Relaxed structures: P21/m MoTe2(001) on Pnma NiSi(011)

3 cells of MoTe2(001) on 2 of NiSi(011), with [100] along [01-1]; the film is strained by +2.5% and −2.6% in the plane and +0.7% along its normal. The learned potential PET-MAD placed the film on the substrate, for up to three pairs of terminations. DFT then relaxed up to 6 Å on each side of the interface, with the rest of the substrate held and the rest of the film rigid, and the same atoms of each slab alone.

The interface (12 Mo, 40 Ni, 40 Si and 24 Te atoms), relaxed in r2SCAN+rVV10:
116
Lattice="0 6.486 0 -10.218 0 0 0 0 40.32" pbc="T T F"
Si -9.343 1.439 7.096
Si -4.234 1.439 7.096
Si -8.537 4.678 7.087
Si -3.428 4.678 7.087
Ni -7.664 0.145 7.819
Ni -2.555 0.145 7.819
Ni -5.11 3.39 7.818
Ni -0.001 3.39 7.818
Ni -7.732 2.756 8.065
Ni -2.623 2.756 8.065
Ni -10.148 5.998 8.058
Ni -5.039 5.998 8.058
Si -6.041 1.446 8.741
Si -0.932 1.446 8.741
Si -6.731 4.692 8.738
Si -1.622 4.692 8.738
Si -9.281 2.918 9.803
Si -4.172 2.918 9.803
Si -8.6 6.159 9.802
Si -3.491 6.159 9.802
Ni -7.611 1.607 10.536
Ni -2.502 1.607 10.536
Ni -5.161 4.851 10.537
Ni -0.052 4.851 10.537
Ni -10.191 1.036 10.863
Ni -5.082 1.036 10.863
Ni -7.689 4.28 10.867
Ni -2.58 4.28 10.867
Si -6.03 2.966 11.648
Si -0.921 2.966 11.648
Si -6.741 6.21 11.646
Si -1.632 6.21 11.646
Si -8.578 1.331 12.589
Si -3.469 1.331 12.589
Si -9.304 4.574 12.589
Si -4.195 4.574 12.589
Ni -5.15 0.033 13.365
Ni -0.041 0.033 13.365
Ni -7.622 3.276 13.365
Ni -2.513 3.276 13.365
Ni -10.177 2.69 13.716
Ni -5.068 2.69 13.716
Ni -7.705 5.933 13.716
Ni -2.595 5.933 13.716
Si -6.749 1.392 14.492
Si -1.64 1.392 14.492
Si -6.023 4.635 14.492
Si -0.914 4.635 14.492
Si -3.477 3.017 15.446
Si -4.19 6.249 15.445
Si -8.584 3.013 15.467
Si -9.304 6.247 15.465
Ni -5.163 1.717 16.202
Ni -2.511 4.941 16.233
Ni -0.018 1.698 16.292
Ni -7.657 4.928 16.316
Ni -2.58 1.115 16.525
Ni -7.73 1.124 16.555
Ni -10.169 4.36 16.577
Ni -5.081 4.365 16.559
Si -6.046 6.313 17.242
Si -1.622 3.047 17.317
Si -0.914 6.289 17.326
Si -6.764 3.041 17.391
Si -4.138 1.359 18.247
Si -3.446 4.548 18.343
Si -9.257 1.355 18.447
Si -8.591 4.542 18.488
Ni -7.55 0.006 19.022
Ni -2.509 0.018 19.011
Ni -5.174 3.278 19.029
Ni -0.124 3.284 19.09
Ni -5.053 5.864 19.171
Ni -2.609 2.661 19.314
Ni -0.034 5.862 19.347
Ni -7.624 2.65 19.55
Si -5.863 1.299 19.917
Si -0.96 1.347 19.986
Si -1.768 4.628 20.184
Si -6.651 4.664 20.16
Te -4.352 1.763 22.069
Te -7.822 1.87 22.176
Te -0.909 1.615 22.51
Te -6.177 5.037 22.762
Te -2.625 4.954 22.762
Te -9.417 5.066 22.832
Mo -6.082 1.049 24.07
Mo -2.901 0.965 24.145
Mo -4.489 3.396 24.186
Mo -9.236 1.012 24.259
Mo -0.836 3.465 24.338
Mo -7.762 3.434 24.362
Te -4.439 5.85 25.655
Te -0.963 6.01 25.685
Te -7.687 5.923 25.802
Te -6.043 2.646 26.246
Te -2.713 2.708 26.153
Te -9.44 2.704 26.347
Te -9.458 5.29 29.332
Te -6.052 5.29 29.332
Te -2.646 5.29 29.332
Te -7.749 2.028 29.94
Te -4.343 2.028 29.94
Te -0.937 2.028 29.94
Mo -7.753 5.997 31.287
Mo -4.347 5.997 31.287
Mo -0.941 5.997 31.287
Mo -9.45 3.657 31.473
Mo -6.044 3.657 31.473
Mo -2.638 3.657 31.473
Te -9.45 1.137 32.855
Te -6.044 1.137 32.855
Te -2.638 1.137 32.855
Te -7.745 4.368 33.429
Te -4.339 4.368 33.429
Te -0.933 4.368 33.429

The strained slab of P21/m MoTe2(001) alone (12 Mo and 24 Te atoms), relaxed in r2SCAN+rVV10:
36
Lattice="0 6.486 0 -10.218 0 0 0 0 25.6" pbc="T T F"
Te -7.772 1.584 7.167
Te -4.368 1.584 7.167
Te -0.962 1.582 7.169
Te -9.477 4.873 7.734
Te -6.071 4.873 7.736
Te -2.664 4.873 7.735
Mo -9.474 0.891 9.125
Mo -6.07 0.892 9.124
Mo -2.667 0.891 9.125
Mo -7.778 3.257 9.294
Mo -4.364 3.257 9.294
Mo -0.96 3.256 9.295
Te -7.774 5.763 10.672
Te -4.368 5.763 10.672
Te -0.962 5.763 10.671
Te -9.477 2.552 11.255
Te -6.071 2.556 11.251
Te -2.663 2.554 11.253
Te -9.482 5.155 14.227
Te -6.077 5.155 14.227
Te -2.671 5.155 14.227
Te -7.774 1.893 14.835
Te -4.368 1.893 14.835
Te -0.962 1.893 14.835
Mo -7.778 5.861 16.182
Mo -4.372 5.861 16.182
Mo -0.966 5.861 16.182
Mo -9.475 3.521 16.368
Mo -6.069 3.521 16.368
Mo -2.663 3.521 16.368
Te -9.475 1.002 17.75
Te -6.068 1.002 17.75
Te -2.663 1.002 17.75
Te -7.769 4.232 18.323
Te -4.363 4.232 18.323
Te -0.957 4.232 18.323

The interface (12 Mo, 40 Ni, 40 Si and 24 Te atoms), relaxed in r2SCAN+rVV10:
116
Lattice="0 6.486 0 -10.218 0 0 0 0 40.32" pbc="T T F"
Si -9.343 1.439 7.093
Si -4.234 1.439 7.093
Si -8.537 4.678 7.085
Si -3.428 4.678 7.085
Ni -7.664 0.145 7.816
Ni -2.555 0.145 7.816
Ni -5.11 3.39 7.816
Ni -0.001 3.39 7.816
Ni -7.732 2.756 8.062
Ni -2.623 2.756 8.062
Ni -10.148 5.998 8.056
Ni -5.039 5.998 8.056
Si -6.041 1.446 8.738
Si -0.932 1.446 8.738
Si -6.731 4.692 8.735
Si -1.622 4.692 8.735
Si -9.281 2.918 9.8
Si -4.172 2.918 9.8
Si -8.6 6.159 9.8
Si -3.491 6.159 9.8
Ni -7.611 1.607 10.534
Ni -2.502 1.607 10.534
Ni -5.161 4.851 10.534
Ni -0.052 4.851 10.534
Ni -10.191 1.036 10.86
Ni -5.082 1.036 10.86
Ni -7.689 4.28 10.864
Ni -2.58 4.28 10.864
Si -6.03 2.966 11.645
Si -0.921 2.966 11.645
Si -6.741 6.21 11.643
Si -1.632 6.21 11.643
Si -8.578 1.331 12.586
Si -3.469 1.331 12.586
Si -9.304 4.574 12.586
Si -4.195 4.574 12.586
Ni -5.15 0.033 13.363
Ni -0.041 0.033 13.363
Ni -7.622 3.276 13.363
Ni -2.513 3.276 13.363
Ni -10.177 2.69 13.713
Ni -5.068 2.69 13.713
Ni -7.705 5.933 13.713
Ni -2.595 5.933 13.713
Si -6.749 1.392 14.489
Si -1.64 1.392 14.489
Si -6.023 4.635 14.489
Si -0.914 4.635 14.489
Si -3.476 3.018 15.444
Si -4.189 6.25 15.443
Si -8.584 3.014 15.465
Si -9.304 6.248 15.462
Ni -5.163 1.718 16.2
Ni -2.511 4.941 16.231
Ni -0.018 1.698 16.289
Ni -7.657 4.929 16.313
Ni -2.58 1.115 16.523
Ni -7.73 1.125 16.553
Ni -10.169 4.361 16.575
Ni -5.081 4.367 16.556
Si -6.045 6.314 17.239
Si -1.622 3.048 17.316
Si -0.913 6.289 17.325
Si -6.764 3.042 17.389
Si -4.138 1.361 18.245
Si -3.445 4.55 18.341
Si -9.257 1.357 18.445
Si -8.592 4.544 18.485
Ni -7.55 0.008 19.018
Ni -2.509 0.02 19.009
Ni -5.173 3.28 19.028
Ni -0.124 3.286 19.089
Ni -5.053 5.866 19.169
Ni -2.609 2.663 19.313
Ni -0.034 5.863 19.347
Ni -7.623 2.652 19.546
Si -5.862 1.301 19.916
Si -0.96 1.348 19.985
Si -1.77 4.63 20.185
Si -6.652 4.667 20.157
Te -4.354 1.767 22.068
Te -7.822 1.873 22.175
Te -0.908 1.623 22.506
Te -6.179 5.049 22.756
Te -2.625 4.957 22.761
Te -9.415 5.082 22.825
Mo -2.898 0.972 24.143
Mo -6.082 1.056 24.072
Mo -4.508 3.404 24.177
Mo -9.238 1.024 24.262
Mo -0.816 3.477 24.325
Mo -7.762 3.446 24.355
Te -4.441 5.854 25.653
Te -0.96 6.01 25.682
Te -7.689 5.922 25.799
Te -2.712 2.737 26.134
Te -6.046 2.667 26.244
Te -9.437 2.731 26.345
Te -9.452 0.128 29.304
Te -6.046 0.128 29.304
Te -2.64 0.128 29.304
Te -7.756 3.352 29.913
Te -4.35 3.352 29.913
Te -0.944 3.352 29.913
Mo -7.752 0.83 31.262
Mo -4.346 0.83 31.262
Mo -0.94 0.83 31.262
Mo -9.452 4.974 31.451
Mo -6.046 4.974 31.451
Mo -2.64 4.974 31.451
Te -9.454 2.46 32.825
Te -6.048 2.46 32.825
Te -2.642 2.46 32.825
Te -7.75 5.688 33.406
Te -4.345 5.688 33.406
Te -0.938 5.688 33.406

The strained slab of P21/m MoTe2(001) alone (12 Mo and 24 Te atoms), relaxed in r2SCAN+rVV10:
36
Lattice="0 6.486 0 -10.218 0 0 0 0 25.6" pbc="T T F"
Te -7.763 1.784 7.165
Te -4.359 1.784 7.164
Te -0.952 1.783 7.167
Te -9.467 5.085 7.729
Te -6.061 5.085 7.731
Te -2.655 5.085 7.729
Mo -9.465 1.098 9.126
Mo -6.061 1.099 9.125
Mo -2.658 1.098 9.125
Mo -7.769 3.465 9.284
Mo -4.355 3.465 9.284
Mo -0.952 3.464 9.284
Te -7.765 5.962 10.669
Te -4.358 5.962 10.669
Te -0.952 5.963 10.668
Te -9.469 2.784 11.249
Te -6.062 2.787 11.246
Te -2.655 2.785 11.249
Te -9.465 0.137 14.222
Te -6.059 0.137 14.222
Te -2.653 0.137 14.222
Te -7.769 3.36 14.831
Te -4.363 3.36 14.831
Te -0.957 3.36 14.831
Mo -7.764 0.838 16.18
Mo -4.359 0.838 16.18
Mo -0.952 0.838 16.18
Mo -9.465 4.983 16.369
Mo -6.059 4.983 16.369
Mo -2.653 4.983 16.369
Te -9.467 2.469 17.743
Te -6.061 2.469 17.743
Te -2.655 2.469 17.743
Te -7.763 5.696 18.324
Te -4.357 5.696 18.324
Te -0.951 5.696 18.324
